Relaxed structures from a DFT study of an adlayer of CO on Al-terminated Al3Ta(110)

They can include metastable forms and reference structures, such as a clean host or a free molecule. Learned potentials proposed many of the starting structures, and made any amorphous part.

A slab (Al66COTa18), relaxed in rev-vdW-DF2 with the first 48 atoms held:
86
Lattice="10.8783 0 0 -2.7196 12.8247 0 0 0 25" pbc="T T F"
Al 1.36 2.138 6
Al 4.079 2.138 6
Al 6.799 2.138 6
Al 9.518 2.138 6
Al -1.36 6.412 6
Al 1.36 6.412 6
Al 4.079 6.412 6
Al 6.799 6.412 6
Al -1.36 10.687 6
Al 1.36 10.687 6
Al 4.079 10.687 6
Al 6.799 10.687 6
Al 0 0 7.36
Ta 2.72 0 7.36
Al 5.439 0 7.36
Ta 8.159 0 7.36
Ta 0 4.275 7.36
Al 2.72 4.275 7.36
Ta 5.439 4.275 7.36
Al 8.159 4.275 7.36
Al 0 8.55 7.36
Ta 2.72 8.55 7.36
Al 5.439 8.55 7.36
Ta 8.159 8.55 7.36
Al 1.36 2.138 8.72
Al 4.079 2.138 8.72
Al 6.799 2.138 8.72
Al 9.518 2.138 8.72
Al -1.36 6.412 8.72
Al 1.36 6.412 8.72
Al 4.079 6.412 8.72
Al 6.799 6.412 8.72
Al -1.36 10.687 8.72
Al 1.36 10.687 8.72
Al 4.079 10.687 8.72
Al 6.799 10.687 8.72
Ta 0 0 10.079
Al 2.72 0 10.079
Ta 5.439 0 10.079
Al 8.159 0 10.079
Al 0 4.275 10.079
Ta 2.72 4.275 10.079
Al 5.439 4.275 10.079
Ta 8.159 4.275 10.079
Ta 0 8.55 10.079
Al 2.72 8.55 10.079
Ta 5.439 8.55 10.079
Al 8.159 8.55 10.079
Al 1.359 2.135 11.422
Al 4.078 2.134 11.424
Al 6.798 2.138 11.413
Al 9.519 2.139 11.413
Al 1.36 6.412 11.406
Al 4.081 6.417 11.407
Al 6.799 6.412 11.409
Al 9.517 6.408 11.408
Al -1.359 10.691 11.424
Al 1.36 10.689 11.422
Al 4.078 10.685 11.412
Al 6.8 10.687 11.413
Ta 8.16 0 12.793
Ta -0.004 4.282 12.772
Ta 5.444 4.286 12.776
Ta 2.725 8.543 12.773
Ta 8.155 8.539 12.776
Ta 2.72 0 12.948
Al 5.457 0 13.01
Al 10.862 0 13.009
Al 2.721 4.313 12.979
Al 8.159 4.278 13.004
Al 0.001 8.512 12.979
Al 5.44 8.546 13.004
Al 6.8 6.412 14.05
Al 6.808 2.149 14.056
Al 9.514 2.15 14.055
Al 1.35 2.237 14.069
Al 4.095 2.236 14.069
Al 1.361 6.413 14.053
Al 4.083 6.415 14.052
Al 9.517 6.41 14.052
Al -1.371 10.587 14.069
Al 1.374 10.588 14.068
Al 4.089 10.675 14.055
Al 6.795 10.676 14.056
C 2.713 -0.001 15.026
O -0.011 12.823 16.205

A slab (Al66COTa18), relaxed in rev-vdW-DF2 with the first 48 atoms held:
86
Lattice="10.8783 0 0 -2.7196 12.8247 0 0 0 25" pbc="T T F"
Al 1.36 2.138 6
Al 4.079 2.138 6
Al 6.799 2.138 6
Al 9.518 2.138 6
Al -1.36 6.412 6
Al 1.36 6.412 6
Al 4.079 6.412 6
Al 6.799 6.412 6
Al -1.36 10.687 6
Al 1.36 10.687 6
Al 4.079 10.687 6
Al 6.799 10.687 6
Al 0 0 7.36
Ta 2.72 0 7.36
Al 5.439 0 7.36
Ta 8.159 0 7.36
Ta 0 4.275 7.36
Al 2.72 4.275 7.36
Ta 5.439 4.275 7.36
Al 8.159 4.275 7.36
Al 0 8.55 7.36
Ta 2.72 8.55 7.36
Al 5.439 8.55 7.36
Ta 8.159 8.55 7.36
Al 1.36 2.138 8.72
Al 4.079 2.138 8.72
Al 6.799 2.138 8.72
Al 9.518 2.138 8.72
Al -1.36 6.412 8.72
Al 1.36 6.412 8.72
Al 4.079 6.412 8.72
Al 6.799 6.412 8.72
Al -1.36 10.687 8.72
Al 1.36 10.687 8.72
Al 4.079 10.687 8.72
Al 6.799 10.687 8.72
Ta 0 0 10.079
Al 2.72 0 10.079
Ta 5.439 0 10.079
Al 8.159 0 10.079
Al 0 4.275 10.079
Ta 2.72 4.275 10.079
Al 5.439 4.275 10.079
Ta 8.159 4.275 10.079
Ta 0 8.55 10.079
Al 2.72 8.55 10.079
Ta 5.439 8.55 10.079
Al 8.159 8.55 10.079
Al 1.36 2.137 11.414
Al 4.08 2.142 11.412
Al 6.799 2.136 11.412
Al 9.518 2.136 11.412
Al -1.36 6.412 11.411
Al 1.362 6.415 11.414
Al 4.079 6.412 11.412
Al 6.796 6.41 11.414
Al -1.359 10.688 11.412
Al 1.359 10.688 11.412
Al 4.079 10.683 11.412
Al 6.799 10.687 11.414
Ta 2.718 0.005 12.792
Ta -0.002 4.271 12.786
Ta 5.447 4.276 12.777
Ta 2.712 8.549 12.777
Ta 8.161 8.553 12.786
Ta 5.441 12.82 12.792
Al 0 0 12.999
Al 5.439 0 13.002
Al 2.724 4.283 13.022
Al 8.161 4.271 13.001
Al 5.435 8.542 13.023
Al -0.002 8.554 13
Al 6.794 2.144 14.048
Al 9.514 2.137 14.05
Al 1.348 6.428 14.045
Al 6.811 6.397 14.046
Al -1.355 10.688 14.05
Al 1.365 10.681 14.048
Al 1.359 2.138 14.052
Al 4.082 2.141 14.051
Al -1.36 6.412 14.052
Al 4.081 6.412 14.127
Al 4.077 10.683 14.051
Al 6.8 10.687 14.052
C 4.051 6.404 16.126
O 4.029 6.4 17.278

A slab (Al66C3O3Ta18), relaxed in rev-vdW-DF2 with the first 48 atoms held:
90
Lattice="10.8783 0 0 -2.7196 12.8247 0 0 0 25" pbc="T T F"
Al 1.36 2.138 6
Al 4.079 2.138 6
Al 6.799 2.138 6
Al 9.518 2.138 6
Al -1.36 6.412 6
Al 1.36 6.412 6
Al 4.079 6.412 6
Al 6.799 6.412 6
Al -1.36 10.687 6
Al 1.36 10.687 6
Al 4.079 10.687 6
Al 6.799 10.687 6
Al 0 0 7.36
Ta 2.72 0 7.36
Al 5.439 0 7.36
Ta 8.159 0 7.36
Ta 0 4.275 7.36
Al 2.72 4.275 7.36
Ta 5.439 4.275 7.36
Al 8.159 4.275 7.36
Al 0 8.55 7.36
Ta 2.72 8.55 7.36
Al 5.439 8.55 7.36
Ta 8.159 8.55 7.36
Al 1.36 2.138 8.72
Al 4.079 2.138 8.72
Al 6.799 2.138 8.72
Al 9.518 2.138 8.72
Al -1.36 6.412 8.72
Al 1.36 6.412 8.72
Al 4.079 6.412 8.72
Al 6.799 6.412 8.72
Al -1.36 10.687 8.72
Al 1.36 10.687 8.72
Al 4.079 10.687 8.72
Al 6.799 10.687 8.72
Ta 0 0 10.079
Al 2.72 0 10.079
Ta 5.439 0 10.079
Al 8.159 0 10.079
Al 0 4.275 10.079
Ta 2.72 4.275 10.079
Al 5.439 4.275 10.079
Ta 8.159 4.275 10.079
Ta 0 8.55 10.079
Al 2.72 8.55 10.079
Ta 5.439 8.55 10.079
Al 8.159 8.55 10.079
Al 1.36 2.135 11.418
Al 4.078 2.139 11.418
Al 6.803 2.144 11.419
Al 9.519 2.139 11.421
Al -1.36 6.411 11.431
Al 1.36 6.412 11.446
Al 4.08 6.411 11.447
Al 6.8 6.411 11.432
Al -1.359 10.685 11.403
Al 1.359 10.687 11.408
Al 4.08 10.687 11.409
Al 6.797 10.685 11.405
Ta -0.003 12.814 12.741
Ta 5.444 12.817 12.743
Ta 8.159 8.566 12.757
Ta -0.006 4.254 12.94
Ta 5.449 4.254 12.932
Ta 2.719 8.591 12.902
Al 2.719 12.819 12.939
Al 2.721 4.258 13.019
Al 8.161 4.285 13.02
Al -0.015 8.578 12.982
Al 5.454 8.578 12.982
Al 8.159 12.783 12.972
Al 1.368 2.021 14.071
Al 4.067 2.022 14.075
Al 6.811 2.026 14.073
Al 9.512 2.024 14.071
Al 1.365 6.428 14.126
Al 4.079 6.425 14.129
Al -1.364 6.513 14.099
Al 6.801 6.517 14.101
Al -1.37 10.692 14.06
Al 6.809 10.692 14.061
Al 1.334 10.788 14.06
Al 4.107 10.791 14.062
C 0 4.221 15.02
C 5.468 4.218 15.01
C 2.727 8.66 14.973
O 0.004 4.218 16.197
O 5.478 4.215 16.187
O 2.732 8.666 16.154

A slab (Al66C3O3Ta18), relaxed in rev-vdW-DF2 with the first 48 atoms held:
90
Lattice="10.8783 0 0 -2.7196 12.8247 0 0 0 25" pbc="T T F"
Al 1.36 2.138 6
Al 4.079 2.138 6
Al 6.799 2.138 6
Al 9.518 2.138 6
Al -1.36 6.412 6
Al 1.36 6.412 6
Al 4.079 6.412 6
Al 6.799 6.412 6
Al -1.36 10.687 6
Al 1.36 10.687 6
Al 4.079 10.687 6
Al 6.799 10.687 6
Al 0 0 7.36
Ta 2.72 0 7.36
Al 5.439 0 7.36
Ta 8.159 0 7.36
Ta 0 4.275 7.36
Al 2.72 4.275 7.36
Ta 5.439 4.275 7.36
Al 8.159 4.275 7.36
Al 0 8.55 7.36
Ta 2.72 8.55 7.36
Al 5.439 8.55 7.36
Ta 8.159 8.55 7.36
Al 1.36 2.138 8.72
Al 4.079 2.138 8.72
Al 6.799 2.138 8.72
Al 9.518 2.138 8.72
Al -1.36 6.412 8.72
Al 1.36 6.412 8.72
Al 4.079 6.412 8.72
Al 6.799 6.412 8.72
Al -1.36 10.687 8.72
Al 1.36 10.687 8.72
Al 4.079 10.687 8.72
Al 6.799 10.687 8.72
Ta 0 0 10.079
Al 2.72 0 10.079
Ta 5.439 0 10.079
Al 8.159 0 10.079
Al 0 4.275 10.079
Ta 2.72 4.275 10.079
Al 5.439 4.275 10.079
Ta 8.159 4.275 10.079
Ta 0 8.55 10.079
Al 2.72 8.55 10.079
Ta 5.439 8.55 10.079
Al 8.159 8.55 10.079
Al 1.361 2.141 11.414
Al 4.075 2.137 11.411
Al 6.796 2.139 11.412
Al 9.516 2.135 11.418
Al 1.361 6.41 11.434
Al 4.081 6.412 11.415
Al 6.797 6.41 11.412
Al 9.516 6.412 11.426
Al -1.359 10.688 11.412
Al 1.363 10.694 11.411
Al 4.079 10.691 11.414
Al 6.797 10.681 11.416
Ta 2.725 0.004 12.756
Ta 5.426 4.276 12.77
Ta 2.727 8.56 12.767
Ta 5.428 12.822 12.767
Ta 0 4.248 12.921
Ta 8.159 8.556 12.918
Al 5.435 0.004 13.014
Al 10.874 0.005 12.956
Al 2.729 4.271 13.003
Al 8.133 4.26 13.005
Al 0.028 8.584 12.975
Al 5.42 8.56 13.022
Al 1.387 2.043 14.062
Al 9.49 2.034 14.064
Al 4.092 2.139 14.054
Al 6.783 2.137 14.061
Al -1.321 6.425 14.073
Al 4.055 6.396 14.055
Al 6.772 6.359 14.125
Al 1.366 6.505 14.1
Al 1.37 10.696 14.063
Al 4.057 10.702 14.062
Al -1.342 10.798 14.058
Al 6.775 10.779 14.068
C -0.036 4.201 14.994
C 8.335 8.652 14.977
C 6.904 6.156 16.114
O -0.055 4.199 16.174
O 8.421 8.674 16.157
O 6.947 5.878 17.229

A slab (Al66C3O3Ta18), relaxed in rev-vdW-DF2 with the first 48 atoms held:
90
Lattice="10.8783 0 0 -2.7196 12.8247 0 0 0 25" pbc="T T F"
Al 1.36 2.138 6
Al 4.079 2.138 6
Al 6.799 2.138 6
Al 9.518 2.138 6
Al -1.36 6.412 6
Al 1.36 6.412 6
Al 4.079 6.412 6
Al 6.799 6.412 6
Al -1.36 10.687 6
Al 1.36 10.687 6
Al 4.079 10.687 6
Al 6.799 10.687 6
Al 0 0 7.36
Ta 2.72 0 7.36
Al 5.439 0 7.36
Ta 8.159 0 7.36
Ta 0 4.275 7.36
Al 2.72 4.275 7.36
Ta 5.439 4.275 7.36
Al 8.159 4.275 7.36
Al 0 8.55 7.36
Ta 2.72 8.55 7.36
Al 5.439 8.55 7.36
Ta 8.159 8.55 7.36
Al 1.36 2.138 8.72
Al 4.079 2.138 8.72
Al 6.799 2.138 8.72
Al 9.518 2.138 8.72
Al -1.36 6.412 8.72
Al 1.36 6.412 8.72
Al 4.079 6.412 8.72
Al 6.799 6.412 8.72
Al -1.36 10.687 8.72
Al 1.36 10.687 8.72
Al 4.079 10.687 8.72
Al 6.799 10.687 8.72
Ta 0 0 10.079
Al 2.72 0 10.079
Ta 5.439 0 10.079
Al 8.159 0 10.079
Al 0 4.275 10.079
Ta 2.72 4.275 10.079
Al 5.439 4.275 10.079
Ta 8.159 4.275 10.079
Ta 0 8.55 10.079
Al 2.72 8.55 10.079
Ta 5.439 8.55 10.079
Al 8.159 8.55 10.079
Al 1.357 2.131 11.424
Al 4.079 2.138 11.408
Al 6.8 2.144 11.424
Al 9.518 2.137 11.428
Al -1.358 6.419 11.424
Al 1.359 6.412 11.428
Al 4.077 6.406 11.424
Al 6.798 6.412 11.408
Al -1.36 10.687 11.408
Al 1.361 10.694 11.424
Al 4.079 10.687 11.428
Al 6.797 10.681 11.424
Ta 2.719 0 12.751
Ta 5.438 4.275 12.751
Ta 8.158 8.55 12.751
Ta 8.157 0 12.915
Ta -0.002 4.275 12.915
Ta 2.718 8.55 12.915
Al 5.422 0.034 12.988
Al 2.734 4.241 12.989
Al 8.142 4.309 12.988
Al 5.454 8.515 12.989
Al -0.017 8.584 12.988
Al -2.705 12.79 12.989
Al 1.378 2.04 14.085
Al 4.078 2.138 14.069
Al 9.517 2.137 14.086
Al 6.778 2.235 14.085
Al 4.098 6.315 14.085
Al 1.359 6.412 14.086
Al 6.798 6.412 14.07
Al -1.38 6.51 14.085
Al 6.818 10.59 14.085
Al -1.361 10.687 14.069
Al 4.078 10.686 14.086
Al 1.339 10.785 14.084
C 8.149 0 14.99
C -0.01 4.275 14.99
C 2.71 8.55 14.99
O 8.145 0 16.17
O -0.014 4.275 16.17
O 2.705 8.55 16.17

A slab (Al66C3O3Ta18), relaxed in rev-vdW-DF2 with the first 48 atoms held:
90
Lattice="10.8783 0 0 -2.7196 12.8247 0 0 0 25" pbc="T T F"
Al 1.36 2.138 6
Al 4.079 2.138 6
Al 6.799 2.138 6
Al 9.518 2.138 6
Al -1.36 6.412 6
Al 1.36 6.412 6
Al 4.079 6.412 6
Al 6.799 6.412 6
Al -1.36 10.687 6
Al 1.36 10.687 6
Al 4.079 10.687 6
Al 6.799 10.687 6
Al 0 0 7.36
Ta 2.72 0 7.36
Al 5.439 0 7.36
Ta 8.159 0 7.36
Ta 0 4.275 7.36
Al 2.72 4.275 7.36
Ta 5.439 4.275 7.36
Al 8.159 4.275 7.36
Al 0 8.55 7.36
Ta 2.72 8.55 7.36
Al 5.439 8.55 7.36
Ta 8.159 8.55 7.36
Al 1.36 2.138 8.72
Al 4.079 2.138 8.72
Al 6.799 2.138 8.72
Al 9.518 2.138 8.72
Al -1.36 6.412 8.72
Al 1.36 6.412 8.72
Al 4.079 6.412 8.72
Al 6.799 6.412 8.72
Al -1.36 10.687 8.72
Al 1.36 10.687 8.72
Al 4.079 10.687 8.72
Al 6.799 10.687 8.72
Ta 0 0 10.079
Al 2.72 0 10.079
Ta 5.439 0 10.079
Al 8.159 0 10.079
Al 0 4.275 10.079
Ta 2.72 4.275 10.079
Al 5.439 4.275 10.079
Ta 8.159 4.275 10.079
Ta 0 8.55 10.079
Al 2.72 8.55 10.079
Ta 5.439 8.55 10.079
Al 8.159 8.55 10.079
Al 1.36 2.143 11.407
Al 4.079 2.136 11.411
Al 6.802 2.134 11.411
Al 9.516 2.134 11.401
Al -1.36 6.411 11.442
Al 1.359 6.412 11.428
Al 4.08 6.416 11.415
Al 6.798 6.418 11.434
Al -1.363 10.683 11.42
Al 1.358 10.689 11.407
Al 4.077 10.687 11.41
Al 6.794 10.686 11.418
Ta 8.142 0.006 12.751
Ta 5.439 4.27 12.767
Ta 2.717 8.561 12.774
Ta 0.004 12.82 12.756
Ta 0.02 4.245 12.912
Ta 8.142 8.575 12.939
Al 5.433 0 13.002
Al 10.869 0.012 12.963
Al 2.753 4.278 12.988
Al 8.148 4.257 13.015
Al 5.413 8.549 13.013
Al 0.003 8.584 12.995
Al 1.41 2.049 14.039
Al 6.768 2.113 14.048
Al 4.088 2.132 14.062
Al 9.485 2.069 14.111
Al 6.777 6.328 14.093
Al 4.073 6.41 14.068
Al 9.516 6.408 14.119
Al 1.359 6.514 14.083
Al 1.374 10.699 14.056
Al 4.071 10.709 14.052
Al -1.343 10.789 14.072
Al 6.771 10.799 14.068
C 0.302 4.263 14.96
C 8.074 8.609 15.014
C 9.52 1.916 16.11
O 0.439 4.271 16.137
O 8.04 8.612 16.192
O 9.507 1.678 17.234

A slab (Al66C6O6Ta18), relaxed in rev-vdW-DF2 with the first 48 atoms held:
96
Lattice="10.8783 0 0 -2.7196 12.8247 0 0 0 25" pbc="T T F"
Al 1.36 2.138 6
Al 4.079 2.138 6
Al 6.799 2.138 6
Al 9.518 2.138 6
Al -1.36 6.412 6
Al 1.36 6.412 6
Al 4.079 6.412 6
Al 6.799 6.412 6
Al -1.36 10.687 6
Al 1.36 10.687 6
Al 4.079 10.687 6
Al 6.799 10.687 6
Al 0 0 7.36
Ta 2.72 0 7.36
Al 5.439 0 7.36
Ta 8.159 0 7.36
Ta 0 4.275 7.36
Al 2.72 4.275 7.36
Ta 5.439 4.275 7.36
Al 8.159 4.275 7.36
Al 0 8.55 7.36
Ta 2.72 8.55 7.36
Al 5.439 8.55 7.36
Ta 8.159 8.55 7.36
Al 1.36 2.138 8.72
Al 4.079 2.138 8.72
Al 6.799 2.138 8.72
Al 9.518 2.138 8.72
Al -1.36 6.412 8.72
Al 1.36 6.412 8.72
Al 4.079 6.412 8.72
Al 6.799 6.412 8.72
Al -1.36 10.687 8.72
Al 1.36 10.687 8.72
Al 4.079 10.687 8.72
Al 6.799 10.687 8.72
Ta 0 0 10.079
Al 2.72 0 10.079
Ta 5.439 0 10.079
Al 8.159 0 10.079
Al 0 4.275 10.079
Ta 2.72 4.275 10.079
Al 5.439 4.275 10.079
Ta 8.159 4.275 10.079
Ta 0 8.55 10.079
Al 2.72 8.55 10.079
Ta 5.439 8.55 10.079
Al 8.159 8.55 10.079
Al 1.359 2.138 11.43
Al 4.079 2.138 11.432
Al 6.798 2.138 11.43
Al 9.518 2.137 11.432
Al -1.361 6.412 11.43
Al 1.359 6.412 11.432
Al 4.079 6.412 11.43
Al 6.798 6.412 11.432
Al -1.36 10.687 11.433
Al 1.359 10.687 11.43
Al 4.079 10.687 11.433
Al 6.798 10.687 11.43
Ta 2.719 0 12.844
Ta 8.158 0 12.844
Ta -0.003 4.275 12.844
Ta 5.437 4.275 12.844
Ta 2.717 8.55 12.844
Ta 8.157 8.55 12.844
Al -0.001 0 13.005
Al 5.438 0 13.005
Al 2.717 4.275 13.005
Al 8.156 4.275 13.005
Al -0.002 8.55 13.005
Al 5.437 8.55 13.005
Al 1.358 2.138 14.121
Al 4.078 2.138 14.121
Al 6.798 2.138 14.121
Al 9.517 2.136 14.121
Al 1.357 6.41 14.122
Al 4.077 6.413 14.12
Al 6.797 6.412 14.122
Al 9.516 6.414 14.12
Al -1.361 10.688 14.122
Al 1.358 10.688 14.12
Al 4.077 10.686 14.122
Al 6.797 10.688 14.12
C 2.726 0.001 14.909
C 8.15 -0.001 14.909
C -0.023 4.274 14.909
C 5.44 4.276 14.909
C 2.701 8.549 14.909
C 8.155 8.551 14.909
O 2.729 0.001 16.091
O 8.147 -0.001 16.091
O -0.034 4.274 16.091
O 5.44 4.276 16.091
O 2.692 8.549 16.091
O 8.154 8.551 16.091

A slab (Al66C6O6Ta18), relaxed in rev-vdW-DF2 with the first 48 atoms held:
96
Lattice="10.8783 0 0 -2.7196 12.8247 0 0 0 25" pbc="T T F"
Al 1.36 2.138 6
Al 4.079 2.138 6
Al 6.799 2.138 6
Al 9.518 2.138 6
Al -1.36 6.412 6
Al 1.36 6.412 6
Al 4.079 6.412 6
Al 6.799 6.412 6
Al -1.36 10.687 6
Al 1.36 10.687 6
Al 4.079 10.687 6
Al 6.799 10.687 6
Al 0 0 7.36
Ta 2.72 0 7.36
Al 5.439 0 7.36
Ta 8.159 0 7.36
Ta 0 4.275 7.36
Al 2.72 4.275 7.36
Ta 5.439 4.275 7.36
Al 8.159 4.275 7.36
Al 0 8.55 7.36
Ta 2.72 8.55 7.36
Al 5.439 8.55 7.36
Ta 8.159 8.55 7.36
Al 1.36 2.138 8.72
Al 4.079 2.138 8.72
Al 6.799 2.138 8.72
Al 9.518 2.138 8.72
Al -1.36 6.412 8.72
Al 1.36 6.412 8.72
Al 4.079 6.412 8.72
Al 6.799 6.412 8.72
Al -1.36 10.687 8.72
Al 1.36 10.687 8.72
Al 4.079 10.687 8.72
Al 6.799 10.687 8.72
Ta 0 0 10.079
Al 2.72 0 10.079
Ta 5.439 0 10.079
Al 8.159 0 10.079
Al 0 4.275 10.079
Ta 2.72 4.275 10.079
Al 5.439 4.275 10.079
Ta 8.159 4.275 10.079
Ta 0 8.55 10.079
Al 2.72 8.55 10.079
Ta 5.439 8.55 10.079
Al 8.159 8.55 10.079
Al 4.084 2.136 11.443
Al 6.803 2.136 11.44
Al 9.524 2.145 11.438
Al 1.361 6.408 11.421
Al 4.074 6.41 11.419
Al 6.798 6.409 11.43
Al 9.515 6.412 11.438
Al -1.359 10.693 11.405
Al 1.359 10.681 11.404
Al 4.078 10.682 11.424
Al 6.803 10.695 11.403
Al 1.367 2.138 11.455
Ta 2.709 8.54 12.705
Ta 0.01 4.29 12.881
Ta 5.432 4.293 12.854
Ta 8.153 8.588 12.861
Ta 0.036 12.774 12.889
Ta 5.464 12.817 12.862
Al 0.03 0.024 12.989
Al 2.72 4.294 13.02
Al 8.159 4.266 13.013
Al 0.011 8.519 12.973
Al 5.409 8.534 12.953
Al 2.758 12.812 13.002
Al 1.429 10.581 14.044
Al 6.742 10.667 14.037
Al 6.79 2.126 14.136
Al 9.524 2.15 14.125
Al 4.08 2.156 14.137
Al 6.807 6.405 14.114
Al 9.504 6.422 14.134
Al 1.385 6.506 14.098
Al 4.071 6.519 14.095
Al 4.064 10.576 14.103
Al -1.337 10.67 14.116
Al 1.386 2.124 14.167
C 5.423 4.322 14.921
C 7.97 8.543 14.91
C 0.415 12.758 14.917
C 5.532 12.781 14.933
C 0.024 4.316 14.952
C -1.861 11.114 15.996
O 0.029 4.315 16.132
O 5.42 4.32 16.103
O 7.877 8.531 16.092
O 0.613 12.778 16.085
O 5.566 12.776 16.113
O -2.098 11.5 17.051

A slab (Al66C6O6Ta18), relaxed in rev-vdW-DF2 with the first 48 atoms held:
96
Lattice="10.8783 0 0 -2.7196 12.8247 0 0 0 25" pbc="T T F"
Al 1.36 2.138 6
Al 4.079 2.138 6
Al 6.799 2.138 6
Al 9.518 2.138 6
Al -1.36 6.412 6
Al 1.36 6.412 6
Al 4.079 6.412 6
Al 6.799 6.412 6
Al -1.36 10.687 6
Al 1.36 10.687 6
Al 4.079 10.687 6
Al 6.799 10.687 6
Al 0 0 7.36
Ta 2.72 0 7.36
Al 5.439 0 7.36
Ta 8.159 0 7.36
Ta 0 4.275 7.36
Al 2.72 4.275 7.36
Ta 5.439 4.275 7.36
Al 8.159 4.275 7.36
Al 0 8.55 7.36
Ta 2.72 8.55 7.36
Al 5.439 8.55 7.36
Ta 8.159 8.55 7.36
Al 1.36 2.138 8.72
Al 4.079 2.138 8.72
Al 6.799 2.138 8.72
Al 9.518 2.138 8.72
Al -1.36 6.412 8.72
Al 1.36 6.412 8.72
Al 4.079 6.412 8.72
Al 6.799 6.412 8.72
Al -1.36 10.687 8.72
Al 1.36 10.687 8.72
Al 4.079 10.687 8.72
Al 6.799 10.687 8.72
Ta 0 0 10.079
Al 2.72 0 10.079
Ta 5.439 0 10.079
Al 8.159 0 10.079
Al 0 4.275 10.079
Ta 2.72 4.275 10.079
Al 5.439 4.275 10.079
Ta 8.159 4.275 10.079
Ta 0 8.55 10.079
Al 2.72 8.55 10.079
Ta 5.439 8.55 10.079
Al 8.159 8.55 10.079
Al 1.354 2.136 11.423
Al 4.075 2.141 11.425
Al 6.796 2.139 11.432
Al 9.511 2.129 11.42
Al 1.358 6.413 11.45
Al 4.085 6.422 11.422
Al 6.8 6.41 11.416
Al 9.513 6.403 11.417
Al -1.358 10.683 11.431
Al 1.363 10.689 11.423
Al 4.083 10.696 11.423
Al 6.801 10.687 11.433
Ta 8.158 0.002 12.716
Ta 2.719 -0.001 12.832
Ta -0.04 4.249 12.858
Ta 5.418 4.295 12.896
Ta 8.162 8.524 12.888
Ta 2.747 8.576 12.866
Al 5.454 0.002 12.969
Al 10.864 0 12.968
Al 8.13 4.232 13.002
Al 2.679 4.264 12.991
Al 0.024 8.561 12.995
Al 5.451 8.618 13.017
Al 6.8 2.042 14.123
Al 9.496 2.016 14.09
Al 1.361 2.137 14.107
Al 4.08 2.109 14.1
Al -1.302 6.422 14.063
Al 4.017 6.416 14.074
Al 6.776 6.424 14.133
Al -1.37 10.708 14.114
Al 1.353 10.693 14.104
Al 4.095 10.815 14.099
Al 6.795 10.795 14.127
Al 1.358 6.407 14.155
C -0.143 4.225 14.928
C 5.082 4.248 14.932
C 2.782 8.605 14.937
C 8.357 8.588 14.941
C 0.004 12.823 14.896
C 7.235 6.043 16.045
O 2.727 0 16.08
O -0.191 4.231 16.108
O 4.902 4.224 16.103
O 2.797 8.602 16.117
O 8.456 8.604 16.12
O 7.454 5.718 17.123

A slab (Al66C6O6Ta18), relaxed in rev-vdW-DF2 with the first 48 atoms held:
96
Lattice="10.8783 0 0 -2.7196 12.8247 0 0 0 25" pbc="T T F"
Al 1.36 2.138 6
Al 4.079 2.138 6
Al 6.799 2.138 6
Al 9.518 2.138 6
Al -1.36 6.412 6
Al 1.36 6.412 6
Al 4.079 6.412 6
Al 6.799 6.412 6
Al -1.36 10.687 6
Al 1.36 10.687 6
Al 4.079 10.687 6
Al 6.799 10.687 6
Al 0 0 7.36
Ta 2.72 0 7.36
Al 5.439 0 7.36
Ta 8.159 0 7.36
Ta 0 4.275 7.36
Al 2.72 4.275 7.36
Ta 5.439 4.275 7.36
Al 8.159 4.275 7.36
Al 0 8.55 7.36
Ta 2.72 8.55 7.36
Al 5.439 8.55 7.36
Ta 8.159 8.55 7.36
Al 1.36 2.138 8.72
Al 4.079 2.138 8.72
Al 6.799 2.138 8.72
Al 9.518 2.138 8.72
Al -1.36 6.412 8.72
Al 1.36 6.412 8.72
Al 4.079 6.412 8.72
Al 6.799 6.412 8.72
Al -1.36 10.687 8.72
Al 1.36 10.687 8.72
Al 4.079 10.687 8.72
Al 6.799 10.687 8.72
Ta 0 0 10.079
Al 2.72 0 10.079
Ta 5.439 0 10.079
Al 8.159 0 10.079
Al 0 4.275 10.079
Ta 2.72 4.275 10.079
Al 5.439 4.275 10.079
Ta 8.159 4.275 10.079
Ta 0 8.55 10.079
Al 2.72 8.55 10.079
Ta 5.439 8.55 10.079
Al 8.159 8.55 10.079
Al 1.354 2.128 11.417
Al 4.078 2.138 11.45
Al 6.804 2.147 11.422
Al 9.519 2.135 11.416
Al -1.358 6.412 11.433
Al 1.361 6.408 11.43
Al 4.083 6.414 11.422
Al 6.803 6.421 11.423
Al -1.367 10.679 11.42
Al 1.353 10.686 11.423
Al 4.075 10.691 11.425
Al 6.796 10.689 11.432
Ta 8.158 8.552 12.716
Ta 2.719 8.549 12.832
Ta 8.138 0.02 12.896
Ta 0.004 4.25 12.888
Ta 5.467 4.301 12.865
Ta -0.04 12.799 12.859
Al 2.745 4.286 12.995
Al 8.171 4.341 13.017
Al -0.014 8.55 12.968
Al 5.454 8.552 12.969
Al 2.679 12.814 12.991
Al 8.13 12.781 13.005
Al 1.417 2.146 14.064
Al 6.736 2.14 14.073
Al 9.498 2.148 14.132
Al 1.351 6.435 14.112
Al 4.073 6.418 14.103
Al -1.364 6.519 14.127
Al 6.815 6.539 14.098
Al -1.382 10.565 14.09
Al 6.8 10.591 14.124
Al 1.361 10.687 14.107
Al 4.08 10.659 14.1
Al 4.077 2.132 14.156
C 0.216 4.316 14.939
C 5.5 4.33 14.937
C 2.724 8.549 14.895
C -0.139 12.774 14.928
C 5.08 12.795 14.931
C 9.903 1.81 16.066
O 0.323 4.334 16.118
O 5.514 4.327 16.117
O 2.728 8.55 16.079
O -0.186 12.78 16.108
O 4.898 12.771 16.101
O 10.098 1.519 17.157
